Relaxed structures from a DFT study of these cases, among others:
- HfCl4 adsorbed on a full inhibitor layer of (dimethylamino)trimethylsilane (bound by SiMe3(NMe2) + H* → SiC3H9* + C2H7N; 3.4 per nm²) on amorphous InGaZnO4 with 6.9 OH per nm²
- the reaction HfCl4 → HfCl3* + Cl* at a full inhibitor layer of (dimethylamino)trimethylsilane (bound by SiMe3(NMe2) + H* → SiC3H9* + C2H7N; 3.4 per nm²) on amorphous InGaZnO4 with 6.9 OH per nm²
- the reaction O-H* + HfCl4 → O-HfCl3* + HCl at a full inhibitor layer of (dimethylamino)trimethylsilane (bound by SiMe3(NMe2) + H* → SiC3H9* + C2H7N; 3.4 per nm²) on amorphous InGaZnO4 with 6.9 OH per nm²
- the reaction O-[C3H9Si]* + HfCl4 → O-HfCl3* + [C3H9Si]Cl at a full inhibitor layer of (dimethylamino)trimethylsilane (bound by SiMe3(NMe2) + H* → SiC3H9* + C2H7N; 3.4 per nm²) on amorphous InGaZnO4 with 6.9 OH per nm²
- HfCl4 adsorbed on a full inhibitor layer of (dimethylamino)trimethylsilane (bound by SiMe3(NMe2) + H* → SiC3H9* + C2H7N; 3.4 per nm²), less one molecule per cell, on amorphous InGaZnO4 with 6.9 OH per nm²
- the reaction HfCl4 → HfCl3* + Cl* at a full inhibitor layer of (dimethylamino)trimethylsilane (bound by SiMe3(NMe2) + H* → SiC3H9* + C2H7N; 3.4 per nm²), less one molecule per cell, on amorphous InGaZnO4 with 6.9 OH per nm²
- the reaction O-H* + HfCl4 → O-HfCl3* + HCl at a full inhibitor layer of (dimethylamino)trimethylsilane (bound by SiMe3(NMe2) + H* → SiC3H9* + C2H7N; 3.4 per nm²), less one molecule per cell, on amorphous InGaZnO4 with 6.9 OH per nm²
- the reaction HfCl4 → HfCl4* (between the inhibitors) at a full inhibitor layer of (dimethylamino)trimethylsilane (bound by SiMe3(NMe2) + H* → SiC3H9* + C2H7N; 3.4 per nm²), less one molecule per cell, on amorphous InGaZnO4 with 6.9 OH per nm²

They can include metastable forms and reference structures, such as a clean host or a free molecule. Learned potentials proposed many of the starting structures, and made any amorphous part.

A slab (C12Cl4Ga12H46HfIn12O55Si4Zn12), relaxed in r2SCAN+rVV10 with the first 49 atoms held:
158
Lattice="10.829 0 0 0.3179 10.7511 0 0 0 32.5" pbc="T T F"
H 6.159 1.301 6.038
H 9.985 6.903 6
O 6.706 1.677 6.732
H 1.831 8.44 6.737
O 10.09 6.826 6.95
O 8.868 9.608 7.05
H 6.772 5.285 7.134
O 2.513 8.651 7.381
H 3.297 10.146 7.561
Zn 3.717 7.121 7.902
Zn 6.086 3.032 8.03
O 6.423 4.947 7.963
O 2.601 5.678 8.016
In 7.698 0.346 8.124
Zn 0.766 6.134 8.088
Ga 9.493 8.29 8.071
O 3.888 10.652 8.162
O 5.386 7.717 8.442
O 4.489 2.702 9.114
O 0.259 7.92 9.051
O 1.716 3.176 9.243
Zn 1.709 9.127 9.236
Ga 4.83 9.322 9.173
O 7.258 2.042 9.269
In 2.622 1.39 9.402
H 9.552 5.044 9.396
O 10.501 5.272 9.447
O 6.345 10.305 9.376
O 8.415 7.617 9.45
In 3.377 4.463 9.578
In 6.727 6.307 9.645
O 9.246 10.389 9.787
O 0.994 0.127 9.881
O 3.435 8.629 10.243
In 5.629 1.426 10.6
O 8.09 4.944 10.619
O 4.987 5.459 10.582
Ga 10.218 0.599 10.681
O 9.913 2.411 10.734
Zn 8.079 2.971 10.749
In 10.23 7.105 10.838
In 7.68 9.351 10.783
In 0.573 3.853 10.89
O 3.678 0.929 11.12
O 2.184 5.177 11.183
Zn 4.381 7.154 11.381
O 6.287 7.765 11.385
O 6.467 2.804 11.964
Zn 2.419 8.977 11.968
O 0.558 8.514 11.877
O 6.581 0.071 11.979
O 1.534 2.353 12.103
O 10.397 5.541 12.209
Zn 5.693 4.578 12.27
Ga 8.676 4.986 12.443
O 9.948 0.35 12.517
O 8.751 8.324 12.457
Ga 2.892 1.192 12.854
O 3.302 7.322 12.9
Ga 7.098 7.558 13.098
Ga 10.259 9.344 13.071
O 8.901 3.305 13.2
O 7.181 5.729 13.218
In 2.316 5.416 13.265
O 3.068 10.104 13.321
In 10.745 2.18 13.438
In 6.544 1.237 13.618
O 4.275 4.613 13.615
O 4.454 1.653 13.86
Zn 4.109 8.605 14.149
O 6.013 8.472 14.267
O 1.634 1.335 14.432
O 0.934 4.034 14.502
Ga 4.726 3.246 14.726
O 1.361 6.53 14.821
O 10.783 9.619 14.809
O 6.598 2.938 15.017
Ga 8.408 3.356 15.009
O 7.42 0.005 15.102
Zn 1.86 10.296 15.142
H 1.86 7.283 15.217
O 9.719 2.085 15.44
O 9.132 4.938 15.543
O 8.381 7.894 15.577
Ga 0.227 5.317 15.744
O 2.815 8.648 15.654
Ga 7.04 9.15 15.67
Zn 9.218 0.284 15.777
H 5.12 5.65 15.955
In 1.495 2.564 16.074
H 3.989 0.477 16.161
O 3.544 3.346 16.173
Zn 10.326 8.409 16.231
H 3.529 4.237 16.545
Ga 8.571 6.367 16.591
H 3.127 8.613 16.564
H 5.032 7.179 16.793
H 5.39 1.282 16.869
C 4.851 6.108 16.914
O 10.399 6.672 16.944
O 1.373 0.669 16.983
C 4.47 0.743 17.109
H 3.773 5.991 17.077
O 0.901 4.23 17.212
O 6.208 9.077 17.269
H 0.527 0.414 17.381
O 10.043 9.999 17.373
H 3.808 1.42 17.644
H 6.28 3.192 17.581
O 7.488 5.967 17.915
Si 5.181 10.007 18.13
H 2.736 9.561 18.224
Si 5.977 5.531 18.309
H 3.627 8.016 18.315
H 7.964 1.341 18.53
C 5.948 3.677 18.503
C 3.628 9.065 18.616
H 4.964 3.275 18.75
H 1.318 6.859 18.752
H 9.613 1.794 18.94
H 9.229 3.966 18.853
Si 0.844 4.455 18.876
H 7.748 8.627 18.953
Si 9.751 10.125 19.003
H 2.805 5.961 19.107
C 8.796 1.116 19.204
H 1.318 2.034 19.286
H 2.803 2.983 19.278
H 6.635 3.389 19.303
C 1.737 6.023 19.316
C 9.918 4.523 19.489
H 9.552 5.549 19.522
H 9.213 7.8 19.472
C 1.754 2.988 19.591
C 8.65 8.734 19.555
H 6.446 0.447 19.717
H 3.518 9.056 19.704
H 1.271 10.691 19.707
C 5.859 10.601 19.778
C 5.575 6.335 19.943
H 5.574 7.423 19.865
H 0.928 8.973 19.914
C 0.499 9.974 19.991
H 4.732 0.479 20.173
H 8.489 1.366 20.223
H 4.619 6.021 20.367
H 1.627 6.243 20.382
H 9.848 4.105 20.497
H 6.025 9.76 20.453
H 8.363 8.847 20.603
H 1.746 3.021 20.683
H 6.358 6.058 20.655
H 11.095 10.145 21.048
Cl 4.904 2.851 21.881
Cl 3.615 10.135 22.518
Cl 7.479 10.651 22.925
Hf 5.043 0.828 22.987
Cl 4.733 1.376 25.195

A slab (C12Cl4Ga12H46HfIn12O55Si4Zn12), relaxed in r2SCAN+rVV10 with the first 49 atoms held:
158
Lattice="10.829 0 0 0.3179 10.7511 0 0 0 32.5" pbc="T T F"
H 6.159 1.301 6.038
H 9.985 6.903 6
O 6.706 1.677 6.732
H 1.831 8.44 6.737
O 10.09 6.826 6.95
O 8.868 9.608 7.05
H 6.772 5.285 7.134
O 2.513 8.651 7.381
H 3.297 10.146 7.561
Zn 3.717 7.121 7.902
Zn 6.086 3.032 8.03
O 6.423 4.947 7.963
O 2.601 5.678 8.016
In 7.698 0.346 8.124
Zn 0.766 6.134 8.088
Ga 9.493 8.29 8.071
O 3.888 10.652 8.162
O 5.386 7.717 8.442
O 4.489 2.702 9.114
O 0.259 7.92 9.051
O 1.716 3.176 9.243
Zn 1.709 9.127 9.236
Ga 4.83 9.322 9.173
O 7.258 2.042 9.269
In 2.622 1.39 9.402
H 9.552 5.044 9.396
O 10.501 5.272 9.447
O 6.345 10.305 9.376
O 8.415 7.617 9.45
In 3.377 4.463 9.578
In 6.727 6.307 9.645
O 9.246 10.389 9.787
O 0.994 0.127 9.881
O 3.435 8.629 10.243
In 5.629 1.426 10.6
O 8.09 4.944 10.619
O 4.987 5.459 10.582
Ga 10.218 0.599 10.681
O 9.913 2.411 10.734
Zn 8.079 2.971 10.749
In 10.23 7.105 10.838
In 7.68 9.351 10.783
In 0.573 3.853 10.89
O 3.678 0.929 11.12
O 2.184 5.177 11.183
Zn 4.381 7.154 11.381
O 6.287 7.765 11.385
O 6.467 2.804 11.964
Zn 2.419 8.977 11.968
O 0.558 8.513 11.877
O 6.581 0.072 11.98
O 1.536 2.355 12.102
O 10.396 5.54 12.209
Zn 5.694 4.578 12.27
Ga 8.676 4.984 12.445
O 9.949 0.349 12.517
O 8.75 8.323 12.458
Ga 2.893 1.193 12.853
O 3.303 7.322 12.9
Ga 7.096 7.56 13.097
Ga 10.259 9.343 13.07
O 8.896 3.299 13.196
O 7.18 5.731 13.217
In 2.321 5.414 13.266
O 3.073 10.104 13.318
In 10.745 2.181 13.434
In 6.547 1.24 13.618
O 4.278 4.611 13.616
O 4.455 1.653 13.861
Zn 4.113 8.607 14.146
O 6.017 8.474 14.271
O 1.631 1.331 14.426
O 0.943 4.03 14.5
Ga 4.728 3.245 14.73
O 1.382 6.52 14.836
O 10.784 9.61 14.807
O 6.599 2.94 15.024
Ga 8.41 3.357 15.009
O 7.426 0.006 15.099
Zn 1.863 10.292 15.136
H 1.873 7.282 15.225
O 9.723 2.088 15.44
O 9.145 4.949 15.501
O 8.378 7.901 15.597
O 2.819 8.649 15.65
Ga 0.232 5.312 15.742
Ga 7.036 9.159 15.68
Zn 9.225 0.283 15.768
H 5.095 5.667 15.904
In 1.494 2.557 16.072
H 4.014 0.488 16.189
O 3.539 3.354 16.173
Zn 10.326 8.405 16.238
H 3.508 4.252 16.527
Ga 8.572 6.355 16.573
H 3.135 8.631 16.559
H 5.039 7.216 16.71
H 5.445 1.267 16.863
C 4.833 6.153 16.852
O 10.395 6.664 16.947
O 1.389 0.663 16.976
H 3.753 6.064 17.013
C 4.513 0.758 17.126
O 0.871 4.209 17.215
O 6.214 9.081 17.283
H 0.546 0.404 17.377
O 10.063 10.006 17.367
H 3.877 1.465 17.654
H 5.976 3.156 17.794
O 7.471 5.819 17.838
H 2.742 9.59 18.183
Si 5.196 10.02 18.16
Si 5.93 5.58 18.264
H 3.622 8.039 18.295
H 7.931 1.322 18.518
C 3.621 9.088 18.596
C 5.722 3.774 18.659
H 1.443 6.809 18.727
H 9.587 1.81 18.857
H 9.193 4.012 18.917
Si 0.822 4.434 18.879
H 7.763 8.647 18.906
H 4.708 3.513 18.97
Si 9.756 10.138 18.992
H 2.861 5.816 19.111
C 8.789 1.13 19.17
H 1.135 2.004 19.331
H 2.688 2.828 19.27
C 1.797 5.956 19.308
H 9.226 7.81 19.431
H 6.398 3.503 19.476
C 9.91 4.579 19.512
H 9.572 5.614 19.512
C 8.656 8.74 19.524
C 1.651 2.926 19.603
H 5.85 7.612 19.711
H 3.486 9.08 19.679
H 1.281 10.675 19.716
H 6.46 0.408 19.767
C 5.616 6.556 19.833
C 5.861 10.578 19.816
H 0.906 8.964 19.909
C 0.494 9.973 19.993
H 8.511 1.407 20.189
H 4.58 6.461 20.165
H 4.77 0.467 20.258
H 1.69 6.201 20.369
H 9.856 4.204 20.539
H 6.018 9.747 20.506
H 6.3 6.144 20.582
H 8.352 8.83 20.569
H 1.665 2.986 20.694
H 11.089 10.139 21.049
Cl 4.282 4.324 22.173
Cl 3.43 8.113 22.324
Hf 4.775 6.395 23.089
Cl 7.021 6.943 23.162
Cl 4.178 6.171 25.293

A slab (C12Cl4Ga12H46HfIn12O55Si4Zn12), relaxed in r2SCAN+rVV10 with the first 49 atoms held:
158
Lattice="10.829 0 0 0.3179 10.7511 0 0 0 32.5" pbc="T T F"
H 6.159 1.301 6.038
H 9.985 6.903 6
O 6.706 1.677 6.732
H 1.831 8.44 6.737
O 10.09 6.826 6.95
O 8.868 9.608 7.05
H 6.772 5.285 7.134
O 2.513 8.651 7.381
H 3.297 10.146 7.561
Zn 3.717 7.121 7.902
Zn 6.086 3.032 8.03
O 6.423 4.947 7.963
O 2.601 5.678 8.016
In 7.698 0.346 8.124
Zn 0.766 6.134 8.088
Ga 9.493 8.29 8.071
O 3.888 10.652 8.162
O 5.386 7.717 8.442
O 4.489 2.702 9.114
O 0.259 7.92 9.051
O 1.716 3.176 9.243
Zn 1.709 9.127 9.236
Ga 4.83 9.322 9.173
O 7.258 2.042 9.269
In 2.622 1.39 9.402
H 9.552 5.044 9.396
O 10.501 5.272 9.447
O 6.345 10.305 9.376
O 8.415 7.617 9.45
In 3.377 4.463 9.578
In 6.727 6.307 9.645
O 9.246 10.389 9.787
O 0.994 0.127 9.881
O 3.435 8.629 10.243
In 5.629 1.426 10.6
O 8.09 4.944 10.619
O 4.987 5.459 10.582
Ga 10.218 0.599 10.681
O 9.913 2.411 10.734
Zn 8.079 2.971 10.749
In 10.23 7.105 10.838
In 7.68 9.351 10.783
In 0.573 3.853 10.89
O 3.678 0.929 11.12
O 2.184 5.177 11.183
Zn 4.381 7.154 11.381
O 6.287 7.765 11.385
O 6.467 2.804 11.964
Zn 2.419 8.977 11.968
O 0.558 8.514 11.876
O 6.579 0.069 11.98
O 1.536 2.354 12.107
O 10.398 5.538 12.208
Zn 5.693 4.578 12.271
Ga 8.677 4.983 12.442
O 9.949 0.351 12.518
O 8.753 8.322 12.456
Ga 2.893 1.192 12.854
O 3.301 7.321 12.9
Ga 7.1 7.557 13.096
Ga 10.261 9.344 13.07
O 8.903 3.304 13.201
O 7.183 5.728 13.219
In 2.313 5.418 13.266
O 3.07 10.105 13.321
In 10.749 2.183 13.441
In 6.542 1.235 13.618
O 4.274 4.614 13.615
O 4.453 1.654 13.86
Zn 4.108 8.605 14.147
O 6.012 8.471 14.261
O 1.636 1.335 14.436
O 0.936 4.035 14.503
Ga 4.726 3.247 14.726
O 1.346 6.541 14.812
O 10.782 9.618 14.809
O 6.597 2.937 15.017
Ga 8.407 3.355 15.01
O 7.417 0.005 15.104
Zn 1.861 10.296 15.146
H 1.856 7.284 15.215
O 9.719 2.085 15.44
O 9.133 4.939 15.537
O 8.376 7.895 15.577
Ga 0.226 5.319 15.742
O 2.813 8.645 15.653
Ga 7.034 9.15 15.667
Zn 9.218 0.284 15.775
H 5.091 5.651 15.962
In 1.499 2.565 16.078
H 3.994 0.489 16.156
O 3.546 3.352 16.174
Zn 10.325 8.407 16.229
H 3.523 4.248 16.532
Ga 8.566 6.364 16.585
H 3.13 8.608 16.562
H 5.011 7.183 16.793
H 5.406 1.277 16.86
C 4.828 6.114 16.922
O 10.392 6.671 16.945
O 1.374 0.674 16.989
C 4.478 0.752 17.103
H 3.751 5.999 17.092
O 0.904 4.237 17.211
O 6.182 9.07 17.255
H 0.526 0.42 17.381
O 10.052 10.004 17.371
H 3.826 1.442 17.635
H 6.229 3.187 17.604
O 7.473 5.95 17.896
Si 5.173 10.012 18.124
H 2.726 9.574 18.206
Si 5.961 5.537 18.31
H 3.617 8.032 18.347
H 7.972 1.359 18.506
C 5.917 3.686 18.525
C 3.613 9.088 18.62
H 1.367 6.859 18.716
H 4.932 3.299 18.794
H 9.619 1.786 18.949
H 9.235 3.955 18.865
Si 0.844 4.465 18.873
H 7.728 8.629 18.9
Si 9.734 10.122 18.997
C 8.789 1.118 19.194
H 2.822 5.944 19.154
H 1.268 2.046 19.335
H 2.778 2.95 19.251
H 6.614 3.4 19.318
C 1.747 6.029 19.314
H 9.192 7.79 19.4
C 9.918 4.542 19.482
H 9.542 5.564 19.48
C 8.627 8.721 19.508
C 1.741 2.994 19.598
H 6.463 0.438 19.69
H 3.494 9.11 19.706
C 5.873 10.598 19.766
H 1.238 10.681 19.758
C 5.58 6.356 19.943
H 5.546 7.443 19.854
H 0.895 8.959 19.924
C 0.463 9.958 20.014
H 4.756 0.48 20.175
H 8.467 1.365 20.209
H 4.641 6.022 20.39
H 1.595 6.276 20.369
H 6.044 9.751 20.433
H 9.851 4.156 20.503
H 6.385 6.108 20.641
H 8.336 8.803 20.559
H 1.77 3.06 20.689
H 11.036 10.107 21.069
Cl 4.915 2.77 21.926
Cl 3.858 9.951 22.606
Cl 7.708 10.681 22.8
Hf 5.228 0.738 22.985
Cl 5.01 1.245 25.214

A slab (C12Ga12H46In12O55Si4Zn12), relaxed in r2SCAN+rVV10 with the first 49 atoms held:
153
Lattice="10.829 0 0 0.3179 10.7511 0 0 0 30" pbc="T T F"
H 6.159 1.301 6.038
H 9.985 6.903 6
O 6.706 1.677 6.732
H 1.831 8.44 6.737
O 10.09 6.826 6.95
O 8.868 9.608 7.05
H 6.772 5.285 7.134
O 2.513 8.651 7.381
H 3.297 10.146 7.561
Zn 3.717 7.121 7.902
Zn 6.086 3.032 8.03
O 6.423 4.947 7.963
O 2.601 5.678 8.016
In 7.698 0.346 8.124
Zn 0.766 6.134 8.088
Ga 9.493 8.29 8.071
O 3.888 10.652 8.162
O 5.386 7.717 8.442
O 4.489 2.702 9.114
O 0.259 7.92 9.051
O 1.716 3.176 9.243
Zn 1.709 9.127 9.236
Ga 4.83 9.322 9.173
O 7.258 2.042 9.269
In 2.622 1.39 9.402
H 9.552 5.044 9.396
O 10.501 5.272 9.447
O 6.345 10.305 9.376
O 8.415 7.617 9.45
In 3.377 4.463 9.578
In 6.727 6.307 9.645
O 9.246 10.389 9.787
O 0.994 0.127 9.881
O 3.435 8.629 10.243
In 5.629 1.426 10.6
O 8.09 4.944 10.619
O 4.987 5.459 10.582
Ga 10.218 0.599 10.681
O 9.913 2.411 10.734
Zn 8.079 2.971 10.749
In 10.23 7.105 10.838
In 7.68 9.351 10.783
In 0.573 3.853 10.89
O 3.678 0.929 11.12
O 2.184 5.177 11.183
Zn 4.381 7.154 11.381
O 6.287 7.765 11.385
O 6.467 2.804 11.964
Zn 2.419 8.977 11.968
O 0.559 8.514 11.875
O 6.58 0.071 11.979
O 1.536 2.354 12.102
O 10.396 5.54 12.209
Zn 5.694 4.578 12.27
Ga 8.675 4.986 12.444
O 9.948 0.351 12.517
O 8.751 8.323 12.457
Ga 2.893 1.192 12.854
O 3.303 7.322 12.9
Ga 7.097 7.561 13.102
Ga 10.259 9.344 13.066
O 8.898 3.302 13.198
O 7.179 5.731 13.217
In 2.321 5.415 13.265
O 3.069 10.104 13.32
In 10.746 2.183 13.435
In 6.542 1.236 13.619
O 4.277 4.611 13.617
O 4.452 1.652 13.863
Zn 4.109 8.605 14.149
O 6.013 8.476 14.271
O 1.633 1.333 14.43
O 0.936 4.031 14.499
Ga 4.727 3.245 14.73
O 1.376 6.522 14.831
O 10.787 9.612 14.802
O 6.597 2.935 15.024
Ga 8.407 3.354 15.008
O 7.423 0.002 15.096
Zn 1.863 10.294 15.14
H 1.869 7.28 15.224
O 9.722 2.086 15.439
O 9.134 4.941 15.524
O 8.372 7.889 15.578
Ga 0.226 5.313 15.739
O 2.819 8.649 15.656
Ga 7.037 9.154 15.68
Zn 9.222 0.283 15.761
H 5.145 5.646 15.954
In 1.495 2.561 16.072
H 4.005 0.465 16.182
O 3.541 3.353 16.174
Zn 10.323 8.4 16.22
H 3.52 4.248 16.534
Ga 8.568 6.358 16.584
H 3.137 8.625 16.564
H 5.062 7.193 16.759
H 5.411 1.277 16.872
C 4.868 6.128 16.9
O 10.396 6.667 16.94
O 1.378 0.668 16.981
H 3.786 6.026 17.048
C 4.49 0.744 17.124
O 0.88 4.22 17.212
O 6.231 9.09 17.292
H 0.532 0.413 17.377
O 10.04 9.992 17.354
H 3.832 1.434 17.648
H 6.158 3.174 17.701
O 7.498 5.902 17.902
H 2.75 9.571 18.23
Si 5.202 10.018 18.165
Si 5.968 5.559 18.317
H 3.642 8.026 18.296
H 7.902 1.327 18.462
C 5.854 3.721 18.598
C 3.64 9.068 18.619
H 1.374 6.858 18.706
H 9.565 1.817 18.756
H 4.852 3.38 18.865
H 9.22 4.008 18.909
Si 0.842 4.467 18.871
H 7.746 8.646 18.961
Si 9.734 10.157 18.974
C 8.769 1.152 19.106
H 2.837 5.931 19.079
H 2.759 2.925 19.23
C 1.77 6.022 19.284
H 1.236 2.051 19.351
H 6.53 3.435 19.409
C 9.931 4.568 19.518
H 9.578 5.598 19.543
H 9.227 7.835 19.463
C 1.731 2.992 19.596
C 8.653 8.762 19.552
H 3.523 9.035 19.705
H 1.26 10.729 19.656
H 6.455 0.441 19.752
H 5.685 7.523 19.806
C 5.865 10.599 19.812
C 5.61 6.442 19.921
H 0.893 9.028 19.932
C 0.478 10.038 19.973
H 8.507 1.467 20.119
H 4.768 0.48 20.254
H 4.632 6.209 20.345
H 1.663 6.264 20.345
H 9.883 4.166 20.534
H 6.04 9.772 20.503
H 6.369 6.136 20.647
H 8.376 8.873 20.603
H 1.776 3.065 20.686
H 11.081 10.254 21.022

A slab (C12Ga12H46In12O55Si4Zn12), relaxed in r2SCAN+rVV10 with the first 49 atoms held:
153
Lattice="10.829 0 0 0.3179 10.7511 0 0 0 30" pbc="T T F"
H 6.159 1.301 6.038
H 9.985 6.903 6
O 6.706 1.677 6.732
H 1.831 8.44 6.737
O 10.09 6.826 6.95
O 8.868 9.608 7.05
H 6.772 5.285 7.134
O 2.513 8.651 7.381
H 3.297 10.146 7.561
Zn 3.717 7.121 7.902
Zn 6.086 3.032 8.03
O 6.423 4.947 7.963
O 2.601 5.678 8.016
In 7.698 0.346 8.124
Zn 0.766 6.134 8.088
Ga 9.493 8.29 8.071
O 3.888 10.652 8.162
O 5.386 7.717 8.442
O 4.489 2.702 9.114
O 0.259 7.92 9.051
O 1.716 3.176 9.243
Zn 1.709 9.127 9.236
Ga 4.83 9.322 9.173
O 7.258 2.042 9.269
In 2.622 1.39 9.402
H 9.552 5.044 9.396
O 10.501 5.272 9.447
O 6.345 10.305 9.376
O 8.415 7.617 9.45
In 3.377 4.463 9.578
In 6.727 6.307 9.645
O 9.246 10.389 9.787
O 0.994 0.127 9.881
O 3.435 8.629 10.243
In 5.629 1.426 10.6
O 8.09 4.944 10.619
O 4.987 5.459 10.582
Ga 10.218 0.599 10.681
O 9.913 2.411 10.734
Zn 8.079 2.971 10.749
In 10.23 7.105 10.838
In 7.68 9.351 10.783
In 0.573 3.853 10.89
O 3.678 0.929 11.12
O 2.184 5.177 11.183
Zn 4.381 7.154 11.381
O 6.287 7.765 11.385
O 6.467 2.804 11.964
Zn 2.419 8.977 11.968
O 0.558 8.514 11.877
O 6.579 0.07 11.98
O 1.534 2.351 12.101
O 10.397 5.541 12.209
Zn 5.693 4.578 12.269
Ga 8.676 4.987 12.442
O 9.949 0.35 12.517
O 8.75 8.324 12.458
Ga 2.892 1.193 12.854
O 3.303 7.321 12.9
Ga 7.097 7.56 13.099
Ga 10.259 9.344 13.069
O 8.9 3.303 13.197
O 7.18 5.731 13.217
In 2.319 5.416 13.265
O 3.067 10.104 13.321
In 10.745 2.182 13.437
In 6.542 1.238 13.618
O 4.277 4.613 13.617
O 4.452 1.651 13.864
Zn 4.108 8.605 14.15
O 6.012 8.473 14.269
O 1.634 1.334 14.431
O 0.937 4.034 14.501
Ga 4.727 3.245 14.728
O 1.365 6.53 14.823
O 10.783 9.617 14.806
O 6.597 2.937 15.022
Ga 8.407 3.356 15.006
O 7.416 0.005 15.1
Zn 1.862 10.296 15.143
H 1.863 7.283 15.221
O 9.719 2.086 15.437
O 9.136 4.942 15.525
O 8.375 7.896 15.58
Ga 0.227 5.317 15.74
O 2.818 8.649 15.656
Ga 7.032 9.154 15.678
Zn 9.216 0.285 15.765
H 5.116 5.647 15.956
In 1.5 2.563 16.072
H 3.99 0.474 16.197
O 3.545 3.348 16.176
Zn 10.322 8.406 16.226
H 3.526 4.243 16.539
Ga 8.568 6.362 16.58
H 3.138 8.623 16.564
H 5.036 7.182 16.783
H 5.4 1.279 16.885
C 4.848 6.113 16.912
O 10.394 6.67 16.943
O 1.37 0.67 16.982
C 4.48 0.745 17.138
H 3.769 6.005 17.073
O 0.894 4.227 17.21
O 6.214 9.083 17.282
H 0.518 0.415 17.367
O 10.039 10.001 17.363
H 3.826 1.431 17.671
H 6.211 3.165 17.682
O 7.488 5.913 17.892
H 2.745 9.569 18.224
Si 5.196 10.011 18.166
Si 5.967 5.542 18.312
H 3.63 8.022 18.318
H 7.968 1.352 18.525
C 5.886 3.699 18.579
C 3.63 9.068 18.625
H 1.334 6.853 18.742
H 4.889 3.334 18.832
H 9.622 1.783 18.939
H 9.219 3.962 18.864
Si 0.834 4.454 18.871
H 7.74 8.622 18.933
Si 9.741 10.12 18.99
H 2.807 5.943 19.119
C 8.796 1.114 19.198
H 1.31 2.031 19.257
H 2.788 2.984 19.297
C 1.737 6.016 19.315
H 6.56 3.423 19.396
H 9.217 7.789 19.412
C 9.91 4.531 19.488
H 9.542 5.556 19.504
C 8.648 8.717 19.526
C 1.734 2.982 19.588
H 6.466 0.424 19.738
H 3.51 9.055 19.711
H 1.253 10.685 19.72
H 5.611 7.487 19.817
C 5.876 10.582 19.809
C 5.6 6.403 19.926
H 0.92 8.961 19.879
C 0.485 9.957 19.984
H 8.488 1.364 20.216
H 4.787 0.461 20.266
H 4.645 6.113 20.369
H 1.616 6.244 20.378
H 9.845 4.129 20.503
H 6.062 9.751 20.493
H 6.39 6.137 20.635
H 8.372 8.8 20.581
H 1.697 2.997 20.681
H 11.076 10.097 21.043
